Relaxed structures from a DFT study of the reaction MoO2Cl2* → MoOCl2* + O* on Mo(110) precovered with 7.1 NH per nm²

They can include metastable forms and reference structures, such as a clean host or a free molecule. Learned potentials proposed many of the starting structures, and made any amorphous part.

A slab (H8Mo64N8), relaxed in rev-vdW-DF2 with the first 32 atoms held:
80
Lattice="10.9074 0 0 -3.6358 10.2836 0 0 0 22.5" pbc="T T F"
Mo 0 0 6
Mo 2.727 0 6
Mo 5.454 0 6
Mo 8.181 0 6
Mo -0.909 2.571 6
Mo 1.818 2.571 6
Mo 4.545 2.571 6
Mo 7.272 2.571 6
Mo -1.818 5.142 6
Mo 0.909 5.142 6
Mo 3.636 5.142 6
Mo 6.363 5.142 6
Mo -2.727 7.713 6
Mo 0 7.713 6
Mo 2.727 7.713 6
Mo 5.454 7.713 6
Mo 0.909 1.285 8.226
Mo 3.636 1.285 8.226
Mo 6.363 1.285 8.226
Mo 9.089 1.285 8.226
Mo 0 3.856 8.226
Mo 2.727 3.856 8.226
Mo 5.454 3.856 8.226
Mo 8.181 3.856 8.226
Mo -0.909 6.427 8.226
Mo 1.818 6.427 8.226
Mo 4.545 6.427 8.226
Mo 7.272 6.427 8.226
Mo -1.818 8.998 8.226
Mo 0.909 8.998 8.226
Mo 3.636 8.998 8.226
Mo 6.363 8.998 8.226
Mo 4.55 2.562 10.419
Mo 0.919 5.125 10.425
Mo 6.393 5.175 10.404
Mo -2.728 7.724 10.407
Mo -0.024 7.676 10.438
Mo 2.692 7.712 10.432
Mo -0.89 10.249 10.437
Mo 8.128 0.037 10.499
Mo 10.904 0.001 10.498
Mo 1.851 2.548 10.507
Mo -0.913 2.594 10.483
Mo 7.276 2.606 10.488
Mo 3.637 5.145 10.48
Mo -1.808 5.155 10.463
Mo 5.434 7.739 10.485
Mo 1.801 10.279 10.469
Mo 2.854 3.789 12.614
Mo 5.479 4.173 12.628
Mo -0.845 6.283 12.571
Mo 1.828 6.334 12.616
Mo 4.416 6.59 12.578
Mo 0.905 8.745 12.63
Mo 3.66 0.993 12.716
Mo 0.942 1.247 12.651
Mo 6.239 1.636 12.722
Mo -0.042 3.785 12.685
Mo 7.333 6.498 12.732
Mo -1.828 8.927 12.742
Mo 6.335 8.994 12.663
Mo 3.558 9.156 12.705
Mo 9.062 1.291 12.804
Mo 8.118 3.905 12.773
N 4.438 2.707 13.74
N 1.87 10.207 13.773
N 2.165 0.281 14.017
N -0.31 2.186 13.982
N 7.75 2.286 14.043
N 6.777 4.978 14.03
N 7.664 8.086 14.026
N 5.032 9.87 13.992
H 4.44 2.737 14.77
H 1.842 10.192 14.803
H 2.085 0.275 15.041
H -0.335 2.23 15.007
H 5.002 9.882 15.018
H 7.729 2.332 15.069
H 6.725 4.95 15.054
H 7.656 8.119 15.052
